Relaxed structures: I4/mmm Ca4As2O(001) on Pm-3m BaSnO3(100)

4 cells of Ca4As2O(001) on 5 of BaSnO3(100), with [100] along [012]; the film is strained by +1.8% and +1.8% in the plane and −0.6% along its normal. The learned potential PET-MAD placed the film on the substrate, for up to three pairs of terminations. DFT then relaxed up to 6 Å on each side of the interface, with the rest of the substrate held and the rest of the film rigid, and the same atoms of each slab alone.

The interface (24 As, 25 Ba, 48 Ca, 87 O and 25 Sn atoms), relaxed in r2SCAN+rVV10:
209
Lattice="4.1233 8.2465 0 -8.2465 4.1233 0 0 0 56" pbc="T T F"
O -2.065 2.06 7.377
O -6.188 6.183 7.377
O -2.065 6.183 7.377
O 2.059 6.183 7.377
O -2.065 10.307 7.377
Ba -8.245 4.122 7.501
Ba -4.122 4.122 7.501
Ba 0.001 4.122 7.501
Ba -4.122 8.245 7.501
Ba 0.001 8.245 7.501
Sn -2.063 2.059 9.416
O 0 2.06 9.437
O -6.184 4.122 9.437
O -2.061 4.122 9.437
Sn -6.186 6.183 9.416
O -4.123 6.183 9.437
Sn -2.063 6.183 9.416
O 0 6.183 9.437
Sn 2.061 6.183 9.416
O -6.184 8.245 9.437
O -2.061 8.245 9.437
O 2.062 8.245 9.437
O -4.123 10.307 9.437
Sn -2.063 10.306 9.416
O 0 10.307 9.437
O -2.063 2.062 11.487
Ba -4.126 4.12 11.516
Ba -0.003 4.12 11.516
O -6.186 6.185 11.487
O -2.063 6.185 11.487
O 2.061 6.185 11.487
Ba -4.126 8.244 11.516
Ba -0.002 8.244 11.516
Ba 4.121 8.244 11.516
O -2.063 10.309 11.487
O -4.123 2.062 13.55
Sn -2.062 2.062 13.55
O 0 2.062 13.55
O -6.185 4.123 13.55
O -2.062 4.123 13.55
O 2.062 4.123 13.55
Sn -6.185 6.185 13.55
O -4.123 6.185 13.55
Sn -2.062 6.185 13.55
O 0 6.185 13.55
Sn 2.062 6.185 13.55
O -2.062 8.247 13.55
O 2.062 8.246 13.55
O -4.123 10.308 13.55
Sn -2.062 10.308 13.55
Ba 0 0 15.611
O -2.062 2.062 15.611
Ba -4.123 4.123 15.611
Ba 0 4.123 15.611
O -6.185 6.185 15.611
O -2.062 6.185 15.611
O 2.062 6.185 15.611
Ba -4.123 8.246 15.611
Ba 0 8.246 15.611
O -2.062 10.308 15.611
O -4.123 2.062 17.673
Sn -2.062 2.062 17.673
O 0 2.062 17.673
O -6.185 4.123 17.673
O -2.062 4.123 17.673
O 2.062 4.123 17.673
Sn -6.185 6.185 17.673
O -4.123 6.185 17.673
Sn -2.062 6.185 17.673
O 0 6.185 17.673
Sn 2.062 6.185 17.673
O -2.062 8.247 17.673
O 2.062 8.246 17.673
O -4.123 10.308 17.673
Sn -2.062 10.308 17.673
Ba 0 0 19.735
O -2.062 2.062 19.735
Ba -4.123 4.123 19.735
Ba 0 4.123 19.735
O -6.185 6.185 19.735
O -2.062 6.185 19.735
O 2.062 6.185 19.735
Ba -4.123 8.246 19.735
Ba 0 8.246 19.735
O -2.062 10.308 19.735
O -4.115 10.301 21.745
O -4.14 2.082 21.806
Sn -2.073 2.056 21.816
O -0.002 2.069 21.822
O -6.204 4.137 21.805
O -2.055 4.109 21.82
Sn -6.181 6.197 21.813
O -4.115 6.186 21.802
Sn -2.049 6.169 21.813
O 0.004 6.171 21.794
Sn 2.065 6.183 21.752
O -6.184 8.246 21.792
O -2.044 8.247 21.81
O 2.052 8.251 21.752
Sn -2.073 10.32 21.801
O 2.144 6.241 23.749
Ba 0.016 0.048 23.798
Ba -4.066 8.194 23.797
Ba -0.033 8.287 23.787
O -2.077 1.98 23.902
Ba -4.148 4.142 23.869
Ba -0.04 4.062 23.864
O -6.17 6.221 23.903
O -2.054 6.165 23.887
O -2.123 10.329 23.898
Sn 2.043 6.177 25.717
O 0.055 6.334 25.719
O -2.301 4.042 25.82
O -5.977 8.334 25.83
O -0.006 1.935 25.875
O -6.125 4.19 25.986
Sn -1.985 6.048 26.023
O -4.057 6.211 25.967
Sn -6.178 6.287 26.046
O -2.098 8.246 25.984
O 2.06 8.161 26.049
O -0.053 10.217 25.956
O -4.199 10.396 26.024
Sn -2.094 10.37 25.995
Sn -2.075 2.058 26.067
Ca -3.985 8.231 27.35
Ca -0.147 8.204 27.333
Ca 0.007 0.15 27.402
Ca -4.119 4.16 27.663
As -1.475 5.804 28.627
As -5.849 6.514 28.678
As -2.476 10.526 28.697
As -2.381 1.521 28.755
Ca 1.179 4.024 30.824
Ca -1.897 3.254 30.937
Ca -3.169 6.238 30.917
Ca -0.004 7.091 30.939
Ca -0.772 10.208 30.948
Ca -6.179 4.98 31
Ca 3.061 8.31 30.991
Ca -3.97 9.354 31.008
O -4.044 4.102 31.199
O 2.138 6.157 31.151
O 0.073 2.043 31.3
O -1.981 8.223 31.298
As -0.955 5.134 32.979
As -5.078 7.196 32.979
As 1.107 9.257 32.979
As -3.016 11.319 32.979
Ca 0.074 2.042 33.509
Ca -4.049 4.104 33.509
Ca 2.136 6.165 33.509
Ca -1.988 8.227 33.509
Ca -0.957 5.135 35.919
Ca -5.08 7.197 35.919
Ca 1.105 9.259 35.919
Ca -3.018 11.32 35.919
As 0.073 2.04 36.449
As -4.05 4.102 36.449
As 2.135 6.163 36.449
As -1.988 8.225 36.449
Ca -1.987 3.072 38.53
Ca 1.104 4.103 38.529
Ca -6.11 5.134 38.53
O -0.957 5.135 38.527
Ca -3.019 6.165 38.529
O -5.08 7.197 38.527
Ca 0.074 7.196 38.53
Ca 3.166 8.226 38.529
Ca -4.049 9.257 38.53
O 1.104 9.258 38.527
Ca -0.957 10.288 38.529
O -3.019 11.32 38.527
As 0.076 2.041 40.609
As -4.047 4.103 40.609
As 2.138 6.165 40.609
As -1.986 8.226 40.609
Ca -0.957 5.134 41.139
Ca -5.08 7.196 41.139
Ca 1.105 9.258 41.139
Ca -3.018 11.319 41.139
Ca 0.074 2.043 43.549
Ca -4.049 4.104 43.549
Ca 2.136 6.166 43.549
Ca -1.988 8.228 43.549
As -0.958 5.133 44.079
As -5.081 7.194 44.079
As 1.104 9.256 44.079
As -3.019 11.317 44.079
O 0.072 2.041 46.199
Ca -1.99 3.073 46.154
O -4.051 4.103 46.199
Ca 1.103 4.103 46.152
Ca -6.113 5.134 46.154
Ca -3.02 6.164 46.152
O 2.134 6.164 46.199
Ca 0.072 7.196 46.154
O -1.989 8.226 46.199
Ca 3.165 8.226 46.152
Ca -4.051 9.258 46.154
Ca -0.958 10.288 46.152
As -0.957 5.131 48.241
As -5.081 7.192 48.241
As 1.104 9.254 48.241
As -3.019 11.316 48.241
Ca 0.073 2.047 48.637
Ca -4.05 4.109 48.637
Ca 2.135 6.17 48.637
Ca -1.988 8.232 48.637

The strained slab of I4/mmm Ca4As2O(001) alone (24 As, 48 Ca and 12 O atoms), relaxed in r2SCAN+rVV10:
84
Lattice="4.1233 8.2465 0 -8.2465 4.1233 0 0 0 33.6" pbc="T T F"
Ca 0.067 2.063 6.686
Ca -4.039 4.117 6.686
Ca 2.134 6.174 6.689
Ca -1.998 8.252 6.686
As -0.957 5.13 7.085
As -5.078 7.194 7.082
As 1.106 9.257 7.085
As -3.018 11.316 7.085
O 0.074 2.046 9.118
O -4.048 4.109 9.117
O 2.135 6.169 9.118
O -1.988 8.233 9.12
Ca -1.984 3.085 9.176
Ca 1.115 4.102 9.175
Ca -6.117 5.128 9.166
Ca -3.028 6.175 9.171
Ca 0.067 7.192 9.168
Ca 3.158 8.237 9.17
Ca -4.046 9.273 9.179
Ca -0.947 10.29 9.171
As -0.954 5.14 11.257
As -5.078 7.202 11.257
As 1.107 9.263 11.257
As -3.016 11.325 11.257
Ca 0.074 2.048 11.786
Ca -4.049 4.11 11.786
Ca 2.136 6.171 11.786
Ca -1.987 8.233 11.786
Ca -0.956 5.141 14.197
Ca -5.08 7.203 14.197
Ca 1.105 9.265 14.197
Ca -3.018 11.326 14.197
As 0.074 2.046 14.727
As -4.049 4.108 14.727
As 2.135 6.169 14.727
As -1.988 8.231 14.727
Ca -1.987 3.078 16.807
Ca 1.105 4.109 16.807
Ca -6.11 5.14 16.807
O -0.957 5.141 16.805
Ca -3.019 6.171 16.807
O -5.08 7.203 16.805
Ca 0.075 7.202 16.807
Ca 3.166 8.232 16.807
Ca -4.048 9.263 16.807
O 1.105 9.264 16.805
Ca -0.957 10.294 16.807
O -3.018 11.326 16.805
As 0.076 2.047 18.887
As -4.047 4.109 18.887
As 2.138 6.171 18.887
As -1.985 8.232 18.887
Ca -0.956 5.14 19.416
Ca -5.08 7.202 19.416
Ca 1.105 9.264 19.416
Ca -3.018 11.325 19.416
Ca 0.074 2.049 21.827
Ca -4.049 4.111 21.827
Ca 2.136 6.172 21.827
Ca -1.987 8.234 21.827
As -0.957 5.139 22.357
As -5.08 7.2 22.357
As 1.105 9.262 22.357
As -3.019 11.323 22.357
Ca -1.989 3.079 24.431
Ca 1.104 4.109 24.43
Ca -6.113 5.14 24.431
Ca -3.019 6.17 24.43
Ca 0.072 7.202 24.431
Ca 3.165 8.232 24.43
Ca -4.051 9.264 24.431
Ca -0.958 10.294 24.43
O 0.073 2.047 24.476
O -4.05 4.109 24.476
O 2.135 6.17 24.476
O -1.989 8.232 24.476
As -0.957 5.137 26.518
As -5.08 7.198 26.518
As 1.105 9.26 26.518
As -3.018 11.322 26.518
Ca 0.074 2.053 26.914
Ca -4.05 4.114 26.914
Ca 2.135 6.176 26.914
Ca -1.988 8.238 26.914

The interface (24 As, 25 Ba, 48 Ca, 87 O and 25 Sn atoms), relaxed in r2SCAN+rVV10:
209
Lattice="4.1233 8.2465 0 -8.2465 4.1233 0 0 0 56" pbc="T T F"
Sn -2.063 2.06 7.33
O -0.001 2.059 7.312
O -6.182 4.122 7.312
O -2.059 4.122 7.312
Sn -6.187 6.184 7.33
O -4.124 6.182 7.312
Sn -2.063 6.184 7.33
O -0.001 6.182 7.312
Sn 2.06 6.184 7.33
O -6.182 8.245 7.312
O -2.059 8.245 7.312
O 2.064 8.245 7.312
O -4.124 10.306 7.312
Sn -2.063 10.307 7.33
O -0.001 10.306 7.312
Ba -4.125 4.12 9.303
Ba -0.002 4.12 9.303
Ba -4.125 8.243 9.303
Ba -0.002 8.243 9.303
Ba 4.122 8.243 9.303
O -2.062 2.061 9.357
O -6.185 6.184 9.357
O -2.062 6.184 9.357
O 2.062 6.184 9.357
O -2.062 10.307 9.357
O -4.123 2.061 11.413
Sn -2.061 2.06 11.418
O 0.001 2.061 11.413
O -6.183 4.122 11.413
O -2.059 4.122 11.413
Sn -6.184 6.183 11.418
O -4.123 6.184 11.413
Sn -2.061 6.183 11.418
O 0.001 6.184 11.413
Sn 2.062 6.183 11.418
O -6.183 8.245 11.413
O -2.059 8.245 11.413
O 2.064 8.245 11.413
O -4.122 10.308 11.413
Sn -2.061 10.306 11.418
Ba 0 0 13.473
O -2.062 2.062 13.473
Ba -4.123 4.123 13.473
Ba 0 4.123 13.473
O -6.185 6.185 13.473
O -2.062 6.185 13.473
O 2.062 6.185 13.473
Ba -4.123 8.246 13.473
Ba 0 8.246 13.473
O -2.062 10.308 13.473
O -4.123 2.062 15.535
Sn -2.062 2.062 15.535
O 0 2.062 15.535
O -6.185 4.123 15.535
O -2.062 4.123 15.535
O 2.062 4.123 15.535
Sn -6.185 6.185 15.535
O -4.123 6.185 15.535
Sn -2.062 6.185 15.535
O 0 6.185 15.535
Sn 2.062 6.185 15.535
O -2.062 8.247 15.535
O 2.062 8.246 15.535
O -4.123 10.308 15.535
Sn -2.062 10.308 15.535
Ba 0 0 17.596
O -2.062 2.062 17.596
Ba -4.123 4.123 17.596
Ba 0 4.123 17.596
O -6.185 6.185 17.596
O -2.062 6.185 17.596
O 2.062 6.185 17.596
Ba -4.123 8.246 17.596
Ba 0 8.246 17.596
O -2.062 10.308 17.596
O -4.123 2.062 19.658
Sn -2.062 2.062 19.658
O 0 2.062 19.658
O -6.185 4.123 19.658
O -2.062 4.123 19.658
O 2.062 4.123 19.658
Sn -6.185 6.185 19.658
O -4.123 6.185 19.658
Sn -2.062 6.185 19.658
O 0 6.185 19.658
Sn 2.062 6.185 19.658
O -2.062 8.247 19.658
O 2.062 8.246 19.658
O -4.123 10.308 19.658
Sn -2.062 10.308 19.658
O -2.06 2.056 21.684
Ba -4.142 4.135 21.689
Ba 0.016 4.141 21.689
O -6.164 6.167 21.737
O -2.046 6.204 21.735
O 2.048 6.164 21.737
Ba -4.121 8.243 21.685
Ba -0.013 8.225 21.69
O -2.08 10.319 21.735
Ba -4.103 12.353 21.692
Sn -2.06 2.062 23.684
O 0.02 2.052 23.697
O -2.054 4.141 23.684
O 2.064 8.225 23.703
O -0.019 10.305 23.691
O 2.051 4.161 23.791
Sn -6.201 6.216 23.828
O -4.167 6.165 23.792
Sn -2.097 6.163 23.826
Sn 2.108 6.196 23.826
O -2.053 8.193 23.786
O -4.075 10.308 23.785
Sn -2.045 10.258 23.825
O -6.186 4.114 23.939
O 0.006 6.183 23.94
O -2.067 2.072 25.647
Ba 0.023 0.2 25.74
Ba -4.165 3.928 25.717
Ba -0.174 4.15 25.724
Ba -4.126 8.232 25.66
Ba 0.219 8.207 25.729
O -2.29 5.99 25.926
O -6.362 6.405 25.931
O 2.309 6.354 25.926
O -1.875 10.052 25.921
Ca -2.676 5.603 28.175
Ca 2.723 6.701 28.204
Ca -6.73 6.78 28.225
Ca -1.511 9.626 28.155
As -2.004 1.896 28.703
As -6.127 4.064 28.829
As 0.039 6.064 28.83
As -4.08 8.182 28.904
Ca 0.002 0.909 30.823
Ca -4.031 3.007 30.808
Ca -0.977 3.973 30.803
Ca 1.051 8.189 30.831
O 1.107 2.95 30.922
Ca 2.065 5.031 30.994
O -3.003 5.086 30.951
Ca -5.082 6.045 30.991
Ca -1.974 7.145 30.997
O 3.09 7.085 30.959
O -1.018 9.227 30.984
Ca -3.074 10.25 31.001
As -2.017 1.963 32.973
As -6.141 4.025 32.973
As 0.044 6.087 32.973
As -4.079 8.148 32.973
Ca 1.073 2.995 33.503
Ca -3.05 5.056 33.503
Ca 3.135 7.118 33.503
Ca -0.989 9.18 33.503
Ca -2.019 1.965 35.913
Ca -6.143 4.026 35.913
Ca 0.042 6.088 35.913
Ca -4.081 8.15 35.913
As 1.072 2.993 36.443
As -3.051 5.054 36.443
As 3.134 7.116 36.443
As -0.989 9.178 36.443
Ca 0.042 0.932 38.523
O -2.02 1.964 38.521
Ca -4.082 2.994 38.523
O -6.143 4.026 38.521
Ca -0.988 4.025 38.524
Ca 2.103 5.056 38.523
Ca -5.111 6.087 38.524
O 0.042 6.088 38.521
Ca -2.02 7.117 38.523
O -4.081 8.149 38.521
Ca 1.074 8.148 38.524
Ca -3.05 10.21 38.524
As 1.075 2.994 40.603
As -3.048 5.056 40.603
As 3.137 7.117 40.603
As -0.987 9.179 40.603
Ca -2.02 1.964 41.133
Ca -6.143 4.026 41.133
Ca 0.042 6.087 41.133
Ca -4.081 8.149 41.133
Ca 1.073 2.996 43.543
Ca -3.05 5.057 43.543
Ca 3.135 7.119 43.543
Ca -0.989 9.181 43.543
As -2.02 1.962 44.073
As -6.143 4.024 44.073
As 0.042 6.085 44.073
As -4.082 8.147 44.073
Ca 0.041 0.932 46.147
Ca -4.083 2.994 46.147
Ca -0.991 4.025 46.148
Ca 2.102 5.055 46.147
Ca -5.114 6.087 46.148
Ca -2.021 7.117 46.147
Ca 1.071 8.149 46.148
Ca -3.052 10.21 46.148
O 1.071 2.994 46.193
O -3.052 5.055 46.193
O 3.133 7.117 46.193
O -0.99 9.178 46.193
As -2.02 1.96 48.235
As -6.143 4.022 48.235
As 0.042 6.083 48.235
As -4.081 8.145 48.235
Ca 1.072 3 48.631
Ca -3.051 5.061 48.631
Ca 3.134 7.123 48.631
Ca -0.989 9.184 48.631
